Relaxed structures from a DFT study of interstitial H in amorphous In-Ga-Zn oxide (In:Ga:Zn = 3:1:2)

They can include metastable forms and reference structures, such as a clean host or a free molecule. Learned potentials proposed many of the starting structures, and made any amorphous part.

A periodic cell (Ga12HIn36O96Zn24, charge -1), relaxed in r2SCAN:
169
Lattice="12.8724 0 0 0 12.8724 0 0 0 12.8724" pbc="T T T"
O 0.618 3.02 0.147
O 8.287 9.364 0.059
O 4.606 2.213 0.2
O 8.887 5.086 0.162
In 1.677 7.561 0.438
In 2.461 11.929 0.378
In 11.528 11.862 0.449
Zn 8.052 11.335 0.462
O 3.868 10.505 0.559
Zn 2.303 2.059 0.657
Ga 11.82 2.414 0.928
Ga 7.122 5.262 0.991
Zn 8.498 2.35 1.09
O 11.866 5.071 1.134
In 5.776 0.826 1.198
O 7.473 7.032 1.322
Ga 4.899 7.431 1.426
Ga 11.864 8.661 1.374
O 12.127 0.638 1.494
In 4.619 3.876 1.56
Ga 0.788 4.479 1.595
O 10.337 7.649 1.563
O 7.058 3.604 1.721
Zn 10.075 4.888 1.749
O 3.131 7.311 1.797
O 10.176 2.837 1.94
O 2.571 3.659 1.914
O 2.295 0.524 1.994
In 7.544 8.998 2.042
O 11.467 10.356 2.036
O 5.379 5.748 2.133
O 7.234 11.021 2.119
O 0.668 8.512 2.157
O 7.58 1.074 2.253
Zn 4.666 10.568 2.28
O 5.536 8.748 2.57
O 12.693 2.932 2.663
O 5.059 12.441 2.751
O 5.011 2.315 2.967
O 1.15 5.545 3.17
In 0.484 0.88 3.306
O 9.237 5.414 3.374
In 2.153 8.029 3.516
In 3.658 0.883 3.634
Ga 10.942 2.849 3.648
O 3.353 9.899 3.631
In 7.009 2.763 3.656
In 9.849 7.336 3.655
In 7.145 12.428 3.672
O 8.572 8.919 3.84
Zn 2.378 3.995 4.07
Zn 5.542 5.833 4.112
In 12.333 10.054 4.064
O 0.782 11.781 4.052
H 6.738 4.538 4.209
O 11.709 7.809 4.335
O 9.05 2.751 4.547
O 11.594 1.333 4.584
O 2.118 1.996 4.61
O 8.937 11.774 4.567
In 5.008 8.915 4.695
O 4.148 4.615 4.813
In 12.752 5.86 4.778
O 3.62 7.264 4.765
O 11.38 4.189 4.932
O 6.372 10.676 4.892
O 6.893 1.136 5.106
O 6.312 7.315 5.112
O 1.072 9.051 5.111
Ga 8.18 10.205 5.065
In 2.322 10.864 5.23
Zn 10.483 12.678 5.204
In 9.128 4.711 5.397
O 3.595 12.633 5.475
O 1.679 5.044 5.803
O 9.309 6.785 5.805
O 11.486 11.089 5.795
Ga 3.257 5.998 6.061
Ga 8.171 1.966 6.205
Zn 5.313 3.835 6.181
Zn 5.185 11.651 6.192
O 4.07 10.016 6.303
O 7.276 3.802 6.429
In 11.336 2.479 6.512
O 9.768 1.013 6.625
In 2.821 1.427 6.66
In 7.579 7.51 6.715
O 12.665 6.59 6.781
O 8.417 9.626 6.809
O 4.76 2.16 6.923
Zn 10.828 7.156 6.91
O 9.77 3.84 7.205
In 0.689 8.534 7.204
Zn 10.225 10.343 7.174
O 1.448 10.696 7.241
O 0.215 1.013 7.27
O 4.49 5.344 7.343
O 2.597 7.415 7.441
Zn 0.924 5.163 7.637
Zn 4.15 8.686 7.651
O 11.413 8.909 7.657
In 12.647 11.868 7.741
O 12.481 3.703 7.822
O 6.085 11.939 7.849
O 2.283 2.998 7.957
O 6.101 8.433 7.963
O 7.703 1.919 8.102
O 7.407 5.933 8.166
In 5.78 1.1 8.352
Ga 7.563 3.909 8.374
O 10.697 11.8 8.423
Ga 0.668 2.328 8.498
O 3.168 0.359 8.552
Zn 9.4 0.794 8.576
Zn 5.62 6.513 8.578
In 7.114 10.304 8.619
O 10.279 6.5 8.684
In 3.735 4.27 9.025
In 10.781 4.386 9.005
In 2.786 11.229 8.969
O 10.669 2.138 9.246
O 5.884 3.713 9.368
O 1.805 5.301 9.412
O 0.459 8.239 9.44
O 3.469 9.272 9.36
In 2.415 7.33 9.69
In 10.984 8.256 9.673
O 8.826 9.613 9.683
O 0.805 11.436 9.708
Zn 8.607 6.321 9.764
O 8.771 4.307 9.862
O 8.422 12.574 9.87
O 4.345 6.336 9.993
O 0.476 2.037 10.286
O 5.332 1.072 10.38
Zn 3.294 1.2 10.424
In 10.055 11.374 10.439
O 6.082 10.249 10.55
O 12.122 4.628 10.642
Ga 11.499 1.774 10.802
O 3.28 3.205 10.78
O 3.586 11.54 10.948
O 11.317 9.853 10.967
O 7.488 7.149 11.075
In 0.509 9.697 11.074
Zn 5.478 12.088 11.056
Zn 0.731 12.83 11.061
In 1.258 3.984 11.156
Zn 7.52 9.117 11.166
O 11.672 12.864 11.246
O 10.351 6.964 11.265
In 5.705 2.989 11.373
Zn 5.66 6.461 11.435
Zn 8.086 0.558 11.511
In 4.194 9.547 11.497
O 2.284 8.521 11.57
Zn 9.136 3.69 11.658
O 2.231 0.742 12.026
O 7.735 2.333 12.099
O 10.709 2.566 12.243
In 11.977 6.018 12.174
O 5.805 4.825 12.505
O 5.079 7.939 12.549
O 9.568 12.07 12.505
O 12.592 8.077 12.602
O 0.609 11.167 12.639
O 6.615 12.527 12.556
O 1.268 5.585 12.692
In 8.999 7.314 12.76

A periodic cell (Ga12HIn36O96Zn24, charge -1), relaxed in HSE06:
169
Lattice="12.8724 0 0 0 12.8724 0 0 0 12.8724" pbc="T T T"
O 0.596 3.015 0.139
O 8.26 9.347 0.067
O 4.664 2.211 0.185
O 8.889 5.088 0.162
In 1.673 7.533 0.429
In 2.444 11.93 0.384
Zn 8.044 11.312 0.465
In 11.53 11.852 0.461
O 3.864 10.534 0.557
Zn 2.275 2.049 0.654
Ga 11.813 2.395 0.932
Ga 7.122 5.26 0.977
Zn 8.497 2.371 1.107
O 11.872 5.077 1.144
In 5.794 0.822 1.193
O 7.471 7.025 1.317
Ga 4.887 7.427 1.422
Ga 11.874 8.64 1.391
O 12.117 0.621 1.502
In 4.628 3.861 1.543
Ga 0.787 4.452 1.589
O 10.331 7.658 1.563
O 7.064 3.618 1.737
Zn 10.076 4.892 1.751
O 3.123 7.335 1.796
O 10.184 2.842 1.948
O 2.589 3.642 1.862
O 2.285 0.512 2
In 7.528 8.984 2.044
O 5.362 5.739 2.116
O 0.678 8.445 2.143
O 11.509 10.341 2.055
O 7.222 11.008 2.129
O 7.578 1.077 2.252
Zn 4.688 10.583 2.269
O 5.526 8.742 2.567
O 12.697 2.896 2.656
O 5.068 12.464 2.744
O 5.01 2.322 2.965
O 1.146 5.457 3.177
In 0.477 0.872 3.31
O 9.265 5.429 3.388
In 2.179 8.111 3.5
In 3.658 0.892 3.619
Ga 10.954 2.846 3.649
O 3.364 9.938 3.635
In 7.005 2.76 3.657
In 9.857 7.346 3.656
In 7.153 12.433 3.667
O 8.562 8.907 3.83
Zn 2.376 3.997 4.08
Zn 5.55 5.829 4.092
In 12.32 10.08 4.086
O 0.776 11.795 4.072
H 6.746 4.517 4.23
O 11.719 7.793 4.313
O 9.048 2.769 4.546
O 11.591 1.332 4.587
O 2.142 1.995 4.618
O 8.928 11.766 4.554
In 5.004 8.924 4.692
O 4.154 4.638 4.826
In 12.765 5.859 4.762
O 3.588 7.303 4.776
O 11.4 4.185 4.919
O 6.37 10.677 4.883
O 6.919 1.148 5.098
O 6.29 7.321 5.111
O 1.065 9.085 5.095
Ga 8.174 10.199 5.052
In 2.318 10.887 5.24
Zn 10.465 12.678 5.222
In 9.155 4.713 5.393
O 3.597 12.646 5.464
O 1.684 5.061 5.808
O 9.302 6.782 5.813
O 11.46 11.075 5.794
Ga 3.258 6.008 6.05
Ga 8.183 1.997 6.205
Zn 5.311 3.844 6.205
Zn 5.186 11.653 6.182
O 4.063 10.027 6.287
O 7.288 3.826 6.447
In 11.351 2.477 6.503
O 9.768 1.031 6.627
In 2.863 1.433 6.662
In 7.566 7.508 6.697
O 12.669 6.599 6.754
O 8.405 9.607 6.788
O 4.79 2.146 6.941
Zn 10.828 7.141 6.913
O 9.806 3.837 7.183
In 0.689 8.533 7.183
Zn 10.217 10.312 7.201
O 1.429 10.695 7.244
O 0.161 1.008 7.288
O 4.466 5.346 7.356
O 2.58 7.431 7.446
Zn 0.918 5.167 7.63
Zn 4.118 8.713 7.646
O 11.426 8.888 7.663
O 12.491 3.695 7.822
O 6.086 11.938 7.848
In 12.64 11.864 7.753
O 6.075 8.434 7.935
O 2.292 2.983 7.953
O 7.708 1.943 8.099
O 7.409 5.961 8.171
In 5.823 1.093 8.354
Ga 7.548 3.929 8.385
O 10.704 11.781 8.421
O 3.112 0.349 8.548
Ga 0.676 2.317 8.49
Zn 9.415 0.82 8.579
Zn 5.611 6.517 8.567
In 7.062 10.276 8.61
O 10.313 6.48 8.697
In 3.72 4.286 9.044
In 10.788 4.365 9
In 2.76 11.233 8.989
O 10.671 2.158 9.271
O 5.88 3.736 9.387
O 1.804 5.312 9.41
O 0.467 8.231 9.447
O 3.445 9.284 9.363
In 2.417 7.335 9.685
In 11.096 8.184 9.675
O 8.759 9.671 9.674
O 0.794 11.42 9.72
O 8.776 4.313 9.847
Zn 8.624 6.327 9.765
O 8.476 12.628 9.901
O 4.341 6.349 9.992
O 0.474 2.036 10.278
O 5.329 1.079 10.359
Zn 3.29 1.216 10.415
In 10.045 11.349 10.425
O 12.12 4.64 10.643
O 6.047 10.239 10.552
Ga 11.506 1.767 10.81
O 3.246 3.213 10.774
O 11.319 9.829 10.908
O 3.582 11.54 10.946
In 1.24 3.986 11.149
O 7.497 7.151 11.078
In 0.502 9.695 11.09
Zn 5.474 12.093 11.058
Zn 0.722 12.824 11.065
Zn 7.507 9.121 11.161
O 10.36 6.965 11.279
O 11.669 12.863 11.259
In 5.743 2.982 11.37
Zn 5.659 6.467 11.439
In 4.174 9.554 11.506
Zn 8.133 0.555 11.558
Zn 9.146 3.695 11.649
O 2.272 8.519 11.575
O 2.231 0.73 12.031
O 7.751 2.342 12.106
O 10.71 2.557 12.248
In 11.971 6.006 12.19
O 5.818 4.819 12.495
O 5.055 7.94 12.548
O 9.588 12.016 12.52
O 12.588 8.069 12.604
O 0.601 11.16 12.648
O 6.628 12.528 12.554
O 1.257 5.574 12.685
In 8.996 7.318 12.76

A periodic cell (Ga12In36O96Zn24), relaxed in r2SCAN:
168
Lattice="12.8724 0 0 0 12.8724 0 0 0 12.8724" pbc="T T T"
O 8.312 9.36 0.05
O 0.652 3.022 0.162
O 8.89 5.101 0.235
O 4.635 2.196 0.292
Zn 8.082 11.32 0.435
In 2.471 11.936 0.398
In 1.71 7.559 0.452
In 11.554 11.857 0.461
O 3.9 10.531 0.557
Zn 2.35 2.065 0.669
Ga 11.861 2.398 0.932
O 11.911 5.102 1.15
Ga 7.152 5.279 1.103
In 5.804 0.755 1.206
Zn 8.49 2.403 1.204
O 7.42 7.078 1.281
Ga 4.957 7.45 1.423
Ga 11.886 8.656 1.379
O 12.16 0.628 1.509
Ga 0.823 4.482 1.603
O 10.345 7.658 1.568
In 4.657 3.876 1.661
Zn 10.138 4.898 1.779
O 3.181 7.339 1.81
O 10.224 2.85 1.934
O 2.601 3.657 1.934
O 2.327 0.524 2.011
O 7.105 3.683 1.961
In 7.578 9.013 2.051
O 11.501 10.349 2.051
O 7.268 11.032 2.1
O 5.398 5.773 2.212
O 0.69 8.495 2.169
O 7.578 1.067 2.283
Zn 4.671 10.565 2.286
O 5.564 8.77 2.588
O 12.729 2.92 2.675
O 5.087 12.427 2.783
O 5.029 2.329 3.076
O 1.183 5.54 3.19
In 0.527 0.866 3.318
O 9.189 5.443 3.337
In 2.188 8.043 3.523
Ga 10.994 2.806 3.645
In 3.681 0.867 3.658
In 9.882 7.34 3.659
O 3.385 9.905 3.666
In 7.215 12.384 3.683
In 7.007 2.658 3.768
O 8.586 8.901 3.853
Zn 2.383 3.984 4.083
Zn 5.282 6.05 4.131
In 12.373 10.048 4.077
O 0.827 11.767 4.067
O 11.734 7.799 4.361
O 9.181 2.652 4.508
O 11.66 1.308 4.612
O 2.14 1.989 4.633
O 9.021 11.724 4.555
In 5.057 8.969 4.72
O 4.161 4.624 4.778
In 12.785 5.86 4.794
O 3.658 7.269 4.795
O 11.395 4.191 4.929
O 6.433 10.676 4.919
O 6.336 7.331 5.108
O 1.113 9.037 5.128
Ga 8.238 10.182 5.093
O 6.967 1.004 5.186
Zn 10.54 12.656 5.21
In 9.167 4.689 5.315
In 2.358 10.865 5.267
O 3.633 12.639 5.508
O 7.15 3.823 5.575
O 1.701 5.032 5.829
O 9.345 6.761 5.8
O 11.536 11.072 5.829
Ga 3.242 6.018 6.123
Ga 8.257 1.98 6.154
Zn 5.294 3.846 6.163
Zn 5.245 11.686 6.199
O 4.133 10.03 6.349
In 11.338 2.478 6.495
O 9.798 0.99 6.651
In 2.831 1.437 6.681
In 7.611 7.442 6.702
O 12.693 6.585 6.802
O 8.45 9.581 6.829
Zn 10.856 7.165 6.897
O 4.756 2.219 6.985
O 9.639 3.809 7.18
In 0.718 8.529 7.222
Zn 10.253 10.333 7.198
O 0.226 1.007 7.286
O 1.482 10.682 7.259
O 4.504 5.316 7.354
O 2.633 7.41 7.456
Zn 0.935 5.154 7.665
Zn 4.202 8.668 7.672
O 11.441 8.899 7.675
O 12.456 3.709 7.799
In 12.678 11.858 7.757
O 6.167 11.948 7.856
O 7.615 2.144 7.956
O 2.267 3.001 7.978
O 6.157 8.342 7.985
O 7.419 5.766 8.106
In 5.795 1.091 8.343
O 10.72 11.798 8.438
O 3.242 0.351 8.547
Ga 0.649 2.333 8.503
Zn 9.497 0.758 8.562
Ga 7.599 3.913 8.614
Zn 5.66 6.445 8.609
In 7.127 10.251 8.598
O 10.275 6.493 8.669
In 3.748 4.245 9.046
In 10.786 4.384 8.994
In 2.823 11.222 8.97
O 10.688 2.163 9.239
O 1.832 5.294 9.426
O 3.504 9.256 9.37
O 5.913 3.782 9.506
O 0.491 8.226 9.452
In 2.451 7.321 9.72
In 11.037 8.239 9.683
O 8.836 9.649 9.699
O 0.843 11.439 9.716
Zn 8.653 6.34 9.78
O 8.485 12.703 9.898
O 8.842 4.325 9.974
O 4.372 6.309 10.017
O 0.488 2.048 10.293
O 5.384 1.093 10.382
Zn 3.333 1.166 10.434
O 6.103 10.243 10.528
In 10.062 11.381 10.454
O 12.149 4.643 10.627
Ga 11.515 1.776 10.798
O 3.314 3.183 10.809
O 3.636 11.558 10.932
O 7.49 7.135 11.048
O 11.343 9.856 10.956
Zn 5.535 12.092 11.025
In 0.534 9.7 11.084
Zn 0.753 12.836 11.069
In 1.28 3.977 11.169
Zn 7.527 9.108 11.168
O 11.694 12.87 11.24
O 10.36 6.953 11.265
In 5.684 2.986 11.461
Zn 5.676 6.418 11.48
In 4.219 9.559 11.501
Zn 8.154 0.621 11.575
O 2.309 8.531 11.585
Zn 9.18 3.692 11.768
O 2.256 0.743 12.037
O 7.737 2.371 12.216
O 10.753 2.57 12.248
In 12.011 6.021 12.172
O 5.096 7.939 12.54
O 9.602 12.076 12.511
O 6.662 12.523 12.537
O 5.829 4.811 12.622
O 12.617 8.075 12.608
O 0.629 11.169 12.646
O 1.303 5.586 12.697
In 9.006 7.309 12.765

A periodic cell (Ga12HIn36O96Zn24, charge +1), relaxed in r2SCAN:
169
Lattice="12.8724 0 0 0 12.8724 0 0 0 12.8724" pbc="T T T"
O 8.298 9.353 0.04
O 4.653 2.192 0.236
O 0.629 3.023 0.155
O 8.892 5.102 0.226
Zn 8.091 11.302 0.406
In 2.474 11.95 0.366
In 1.721 7.571 0.457
In 11.561 11.855 0.451
Zn 2.33 2.068 0.648
O 3.868 10.518 0.556
Ga 11.84 2.389 0.926
In 5.81 0.739 1.133
Ga 7.157 5.285 1.099
Zn 8.472 2.397 1.201
O 11.915 5.132 1.17
O 7.474 7.067 1.33
Ga 11.879 8.646 1.381
O 12.138 0.629 1.511
Ga 4.913 7.414 1.487
In 4.681 3.883 1.57
Ga 0.805 4.484 1.596
O 10.347 7.645 1.558
Zn 10.132 4.903 1.762
O 2.606 3.692 1.859
O 7.093 3.667 1.912
O 3.137 7.268 1.856
O 2.307 0.541 1.985
O 10.197 2.842 1.963
In 7.54 9.019 2.042
O 11.502 10.347 2.043
O 7.246 11.038 2.06
O 5.426 5.749 2.24
O 0.675 8.47 2.184
O 7.531 1.083 2.282
Zn 4.638 10.562 2.28
O 5.534 8.775 2.587
O 12.713 2.93 2.663
O 5.056 12.445 2.719
O 4.954 2.41 3.091
In 0.516 0.877 3.307
O 1.168 5.428 3.308
O 9.228 5.405 3.353
In 2.168 8.059 3.547
In 3.67 0.875 3.622
Ga 11.001 2.829 3.64
In 9.821 7.341 3.638
In 7.146 12.372 3.634
O 3.357 9.918 3.655
In 6.941 2.693 3.754
O 8.621 8.98 3.816
Zn 2.482 3.946 3.913
In 12.365 10.058 4.049
O 0.804 11.796 4.072
Zn 5.617 5.802 4.212
O 11.698 7.753 4.326
O 11.617 1.332 4.594
O 2.135 2.014 4.609
O 9.015 2.644 4.633
O 8.938 11.83 4.633
In 5.019 8.944 4.713
O 4.037 4.71 4.824
In 12.655 5.843 4.761
O 3.571 7.347 4.876
O 6.402 10.677 4.889
O 11.312 4.149 4.979
O 6.834 0.991 5.143
O 6.843 4.356 5.122
O 6.33 7.367 5.099
O 1.066 9.073 5.128
Ga 8.214 10.22 5.083
Zn 10.6 12.622 5.139
In 9.017 4.695 5.338
In 2.345 10.879 5.256
O 3.632 12.639 5.467
O 9.314 6.774 5.781
O 11.518 11.048 5.799
Ga 8.284 1.621 6.077
Zn 5.234 3.84 6.142
O 1.705 4.963 6.126
Ga 3.288 6.048 6.132
Zn 5.245 11.688 6.196
O 4.116 10.052 6.348
In 11.29 2.505 6.532
H 1.952 4.083 6.511
O 9.878 0.912 6.668
In 2.847 1.385 6.657
O 12.666 6.632 6.728
In 7.594 7.483 6.697
O 8.439 9.614 6.818
O 4.756 2.211 6.935
Zn 10.813 7.214 6.877
In 0.712 8.584 7.22
Zn 10.248 10.345 7.186
O 0.176 1.061 7.279
O 9.508 3.915 7.259
O 1.477 10.722 7.254
O 4.528 5.333 7.369
O 2.604 7.416 7.486
Zn 4.188 8.685 7.663
O 11.438 8.915 7.675
O 7.613 2.136 7.766
O 2.27 3.042 7.845
O 12.432 3.784 7.792
In 12.686 11.899 7.77
O 6.175 11.993 7.845
Zn 0.732 5.42 7.9
O 6.144 8.367 7.99
O 7.431 5.796 8.087
In 5.823 1.16 8.339
O 10.736 11.791 8.444
O 3.187 0.369 8.542
Ga 0.659 2.405 8.459
Ga 7.737 3.908 8.484
Zn 9.568 0.724 8.588
Zn 5.689 6.461 8.623
In 7.119 10.278 8.588
O 10.278 6.525 8.662
In 3.772 4.266 9.036
In 10.774 4.429 9.029
In 2.825 11.231 8.979
O 10.694 2.194 9.211
O 5.987 3.686 9.4
O 0.489 8.216 9.443
O 3.516 9.272 9.377
O 1.84 5.313 9.47
In 2.478 7.349 9.735
In 11.013 8.262 9.686
O 8.839 9.658 9.683
O 0.84 11.437 9.714
Zn 8.631 6.346 9.767
O 8.49 12.707 9.88
O 8.838 4.335 9.976
O 4.39 6.296 10.019
O 0.504 2.1 10.247
O 5.379 1.084 10.361
Zn 3.338 1.171 10.428
O 6.102 10.236 10.521
In 10.064 11.378 10.455
O 12.167 4.681 10.62
Ga 11.537 1.817 10.778
O 3.322 3.19 10.762
O 3.639 11.569 10.939
O 11.34 9.861 10.972
Zn 5.547 12.09 10.985
O 7.481 7.141 11.051
Zn 7.538 9.111 11.147
In 0.531 9.698 11.082
Zn 0.744 12.842 11.054
O 11.693 0.035 11.214
In 1.291 3.989 11.185
O 10.36 6.958 11.262
In 5.736 2.99 11.402
Zn 5.669 6.442 11.502
In 4.232 9.562 11.52
Zn 8.186 0.616 11.568
O 2.313 8.54 11.588
Zn 9.168 3.699 11.764
O 2.241 0.762 12.013
O 7.749 2.36 12.2
O 10.756 2.592 12.237
In 12.011 6.042 12.181
O 9.614 12.08 12.501
O 6.685 12.507 12.492
O 5.831 4.808 12.602
O 5.056 7.916 12.595
O 12.628 8.087 12.609
O 0.625 11.184 12.631
O 1.298 5.589 12.718
In 9.007 7.314 12.763

A periodic cell (Ga12HIn36O96Zn24, charge +1), relaxed in HSE06:
169
Lattice="12.8724 0 0 0 12.8724 0 0 0 12.8724" pbc="T T T"
O 8.268 9.336 0.043
O 4.708 2.185 0.241
O 0.62 3.023 0.155
O 8.888 5.104 0.226
In 1.713 7.55 0.446
Zn 8.092 11.283 0.404
In 2.456 11.957 0.379
O 3.869 10.557 0.549
In 11.569 11.86 0.464
Zn 2.308 2.062 0.653
Ga 11.839 2.381 0.936
In 5.83 0.712 1.119
Ga 7.15 5.286 1.088
Zn 8.465 2.412 1.217
O 11.914 5.125 1.176
O 7.478 7.062 1.331
Ga 11.889 8.632 1.397
O 12.136 0.623 1.524
Ga 4.899 7.411 1.482
In 4.692 3.866 1.571
Ga 0.806 4.471 1.595
O 10.341 7.659 1.556
O 2.622 3.685 1.841
Zn 10.124 4.902 1.763
O 3.129 7.295 1.849
O 7.095 3.682 1.931
O 2.303 0.536 1.994
O 10.201 2.843 1.972
In 7.519 9.014 2.037
O 11.543 10.341 2.061
O 7.24 11.035 2.062
O 5.414 5.746 2.225
O 0.683 8.417 2.164
O 7.52 1.087 2.281
Zn 4.646 10.576 2.275
O 5.522 8.772 2.583
O 12.716 2.907 2.661
O 5.065 12.468 2.712
O 4.945 2.435 3.123
In 0.516 0.885 3.322
O 1.155 5.378 3.306
O 9.252 5.419 3.368
In 2.179 8.118 3.529
In 3.675 0.883 3.615
Ga 11.009 2.829 3.641
In 9.819 7.351 3.635
In 7.162 12.377 3.631
O 3.36 9.947 3.657
In 6.936 2.691 3.758
O 8.586 8.954 3.811
Zn 2.493 3.943 3.912
In 12.358 10.111 4.065
O 0.808 11.821 4.092
Zn 5.638 5.789 4.199
O 11.694 7.726 4.304
O 11.61 1.338 4.604
O 2.15 2.006 4.613
O 9.013 2.665 4.631
O 8.945 11.803 4.596
In 12.647 5.845 4.726
In 5.007 8.945 4.706
O 4.044 4.735 4.827
O 3.529 7.38 4.883
O 6.399 10.679 4.875
O 11.327 4.15 4.963
O 6.871 0.997 5.138
O 6.848 4.347 5.123
O 6.294 7.367 5.118
O 1.049 9.108 5.104
Ga 8.205 10.212 5.07
Zn 10.572 12.633 5.164
In 9.022 4.702 5.336
In 2.345 10.895 5.263
O 3.631 12.647 5.458
O 9.299 6.774 5.792
O 11.499 11.05 5.8
Ga 8.285 1.681 6.094
Zn 5.224 3.847 6.149
O 1.733 4.949 6.136
Ga 3.29 6.056 6.122
Zn 5.246 11.686 6.184
O 4.113 10.055 6.33
In 11.286 2.525 6.519
H 1.989 4.08 6.527
O 9.862 0.937 6.674
In 2.872 1.388 6.659
O 12.684 6.625 6.692
In 7.581 7.492 6.686
O 8.429 9.609 6.801
O 4.772 2.194 6.933
Zn 10.821 7.181 6.874
O 9.551 3.902 7.231
In 0.714 8.576 7.189
Zn 10.251 10.312 7.206
O 0.135 1.05 7.298
O 1.464 10.714 7.255
O 4.51 5.33 7.381
O 2.591 7.426 7.486
Zn 4.168 8.704 7.662
O 11.453 8.884 7.667
O 7.575 2.203 7.756
O 2.274 3.025 7.849
O 12.435 3.77 7.796
In 12.691 11.894 7.778
O 6.167 11.994 7.845
Zn 0.741 5.402 7.875
O 6.132 8.37 7.975
O 7.442 5.81 8.09
In 5.841 1.155 8.329
O 10.753 11.77 8.447
O 3.146 0.359 8.537
Ga 0.66 2.389 8.454
Ga 7.703 3.936 8.518
Zn 9.641 0.699 8.592
Zn 5.687 6.462 8.614
In 7.082 10.271 8.585
O 10.322 6.497 8.673
In 10.779 4.399 9.027
In 2.806 11.233 8.992
In 3.755 4.294 9.063
O 10.7 2.199 9.244
O 5.976 3.732 9.443
O 0.499 8.212 9.441
O 3.492 9.281 9.376
O 1.833 5.328 9.472
In 2.478 7.358 9.726
In 11.132 8.184 9.68
O 8.777 9.708 9.677
O 0.836 11.425 9.723
Zn 8.665 6.351 9.78
O 8.54 12.731 9.892
O 8.848 4.336 9.968
O 4.385 6.315 10.015
O 0.504 2.102 10.246
O 5.381 1.097 10.338
Zn 3.334 1.19 10.418
In 10.052 11.34 10.45
O 6.067 10.226 10.521
O 12.162 4.689 10.629
Ga 11.55 1.812 10.797
O 3.292 3.201 10.762
O 11.35 9.83 10.903
O 3.636 11.568 10.93
Zn 5.539 12.093 10.977
O 7.489 7.136 11.053
Zn 7.518 9.107 11.137
In 0.529 9.7 11.093
Zn 0.744 12.838 11.057
O 11.699 0.035 11.235
In 1.274 3.994 11.18
O 10.365 6.958 11.273
In 5.761 2.984 11.411
Zn 5.666 6.446 11.505
In 4.212 9.57 11.525
Zn 8.214 0.612 11.577
O 2.3 8.54 11.589
Zn 9.178 3.701 11.762
O 2.247 0.752 12.019
O 7.764 2.36 12.203
O 10.763 2.586 12.249
In 12.002 6.03 12.199
O 9.64 12.023 12.506
O 6.701 12.503 12.477
O 5.834 4.802 12.6
O 5.038 7.921 12.593
O 12.619 8.078 12.609
O 0.62 11.178 12.641
O 1.286 5.581 12.72
In 9.004 7.319 12.765
